Relaxed point defects in ScTi2Ru3 (Cmmm)

Each is one defect in a periodic cell, named by the atoms that it adds and removes. Nearby atoms may have rearranged, and its site needn't be the most stable one. Unless it was free, the lattice is the bulk crystal's, which may come from another functional.

One Sc vacancy (Ru27Sc8Ti18, net moment 1.1 μB), relaxed in r2SCAN:
53
Lattice="0 0 9.2989 -6.6178 -6.5785 0 6.6178 -6.5785 0" pbc="T T T"
Ti -2.192 -10.955 0
Ti 2.188 -10.979 0.031
Ti 0.007 -8.768 0.001
Ru -6.54 -6.578 0.026
Sc -2.253 -6.578 0.028
Sc 2.223 -6.578 0.006
Ti 0.007 -4.389 0.001
Ti -2.192 -2.202 0
Ti 2.188 -2.177 0.031
Ru 0.017 -10.922 1.504
Ru 4.481 -6.578 1.532
Ru 0.017 -2.235 1.504
Ru -2.189 -8.883 1.553
Ru 2.208 -8.846 1.554
Ru -0.02 -6.578 1.554
Ru -2.189 -4.274 1.553
Ru 2.208 -4.311 1.554
Sc -6.478 -6.578 2.986
Ti -2.168 -10.985 3.11
Ti 2.225 -10.899 3.116
Ti -0.009 -8.75 3.111
Sc -2.293 -6.578 3.059
Sc 2.213 -6.578 3.104
Ti -0.009 -4.407 3.111
Ti 2.225 -2.258 3.116
Ti -2.168 -2.172 3.11
Ru 0.021 -10.886 4.636
Ru -2.199 -8.849 4.646
Ru -0.011 -6.578 4.642
Ru 4.452 -6.578 4.641
Ru -2.199 -4.307 4.646
Ru 0.021 -2.271 4.636
Ru 2.219 -8.844 4.651
Ru -4.395 -6.578 4.67
Ru 2.219 -4.313 4.651
Ti -2.183 -10.957 6.201
Ti 2.22 -10.939 6.211
Ti 0.005 -8.766 6.196
Sc -6.595 -6.578 6.187
Sc -2.197 -6.578 6.197
Sc 2.216 -6.578 6.201
Ti 0.005 -4.391 6.196
Ti -2.183 -2.2 6.201
Ti 2.22 -2.218 6.211
Ru 0.012 -10.917 7.769
Ru 2.221 -8.852 7.763
Ru -2.2 -8.842 7.757
Ru -4.463 -6.578 7.792
Ru -0.004 -6.578 7.761
Ru 4.508 -6.578 7.801
Ru -2.2 -4.315 7.757
Ru 2.221 -4.305 7.763
Ru 0.012 -2.24 7.769

One Ti vacancy (Ru27Sc9Ti17, net moment 1 μB), relaxed in r2SCAN:
53
Lattice="0 0 9.2989 -6.6178 -6.5785 0 6.6178 -6.5785 0" pbc="T T T"
Ti 0 -4.326 0
Ru 0 -10.854 1.52
Ru -2.207 -8.854 1.541
Ru 2.207 -8.854 1.541
Ru -4.394 -6.567 1.529
Ru 0 -6.588 1.543
Ru 4.394 -6.567 1.529
Ru -2.198 -4.308 1.54
Ru 2.198 -4.308 1.54
Ru 0 -2.265 1.543
Ti -2.212 -10.956 3.092
Ti 2.212 -10.956 3.092
Ti 0 -8.789 3.1
Sc -2.206 -6.577 3.089
Sc 2.206 -6.577 3.089
Ti 0 -4.359 3.108
Ti -2.206 -2.195 3.1
Ti 2.206 -2.195 3.1
Sc 0 -0.004 3.095
Ru 0 -10.886 4.639
Ru 0 -6.583 4.636
Ru -2.2 -8.849 4.653
Ru 2.2 -8.849 4.653
Ru -4.393 -6.58 4.65
Ru 4.393 -6.58 4.65
Ru -2.199 -4.31 4.651
Ru 2.199 -4.31 4.651
Ru 0 -2.275 4.651
Ti -4.408 -8.766 6.187
Ti 0 -8.801 6.218
Ti 4.408 -8.766 6.187
Sc -2.144 -6.578 6.216
Sc 2.144 -6.578 6.216
Ti -4.402 -4.393 6.185
Ti 0 -4.356 6.211
Ti 4.402 -4.393 6.185
Sc 0 -0.008 6.188
Ru 0 -10.901 7.732
Ru -4.381 -6.58 7.741
Ru 4.381 -6.58 7.741
Ru -2.204 -4.282 7.744
Ru 2.204 -4.282 7.744
Ru 0 -2.263 7.745
Ru -2.186 -8.877 7.754
Ru 2.186 -8.877 7.754
Ru 0 -8.73 9.25
Sc 0 -13.147 9.289
Ti -4.399 -8.754 9.298
Ti 4.399 -8.754 9.298
Sc -2.101 -6.592 9.252
Sc 2.101 -6.592 9.252
Ti -4.39 -4.398 9.294
Ti 4.39 -4.398 9.294

One Ru vacancy (Ru26Sc9Ti18), relaxed in r2SCAN:
53
Lattice="0 0 9.2989 -6.6178 -6.5785 0 6.6178 -6.5785 0" pbc="T T T"
Sc -6.539 -6.578 0.029
Sc -2.285 -6.578 0.029
Sc 2.206 -6.578 0.003
Ru 0.009 -10.863 1.55
Ru -2.215 -8.872 1.55
Ru 2.206 -8.84 1.55
Ru -0.035 -6.578 1.55
Ru 4.447 -6.578 1.55
Ru -2.215 -4.285 1.55
Ru 2.206 -4.317 1.55
Ru 0.009 -2.294 1.55
Ti -2.19 -10.977 3.105
Ti 2.206 -10.906 3.102
Ti -0.016 -8.758 3.105
Sc -6.539 -6.578 3.07
Sc -2.285 -6.578 3.07
Sc 2.206 -6.578 3.097
Ti -0.016 -4.399 3.105
Ti 2.206 -2.251 3.102
Ti -2.19 -2.18 3.105
Ru 0.008 -10.887 4.642
Ru -2.214 -8.848 4.642
Ru 2.206 -8.848 4.645
Ru -0.022 -6.578 4.639
Ru 4.434 -6.578 4.639
Ru -2.214 -4.309 4.642
Ru 2.206 -4.309 4.645
Ru 0.008 -2.27 4.642
Ru -4.412 -6.578 4.653
Ti -2.196 -10.961 6.199
Ti 2.206 -10.937 6.199
Ti -0.01 -8.775 6.199
Sc -6.611 -6.578 6.199
Sc -2.212 -6.578 6.199
Sc 2.206 -6.578 6.199
Ti -0.01 -4.382 6.199
Ti -2.196 -2.196 6.199
Ti 2.206 -2.22 6.199
Ru -4.412 -6.578 7.745
Ru 0.008 -10.887 7.756
Ru -2.214 -8.848 7.756
Ru 2.206 -8.848 7.753
Ru -0.022 -6.578 7.759
Ru 4.434 -6.578 7.759
Ru -2.214 -4.309 7.756
Ru 2.206 -4.309 7.753
Ru 0.008 -2.27 7.756
Ti -2.19 -10.977 9.294
Ti 2.206 -10.906 9.297
Ti -0.016 -8.758 9.294
Ti -0.016 -4.399 9.294
Ti 2.206 -2.251 9.297
Ti -2.19 -2.18 9.294
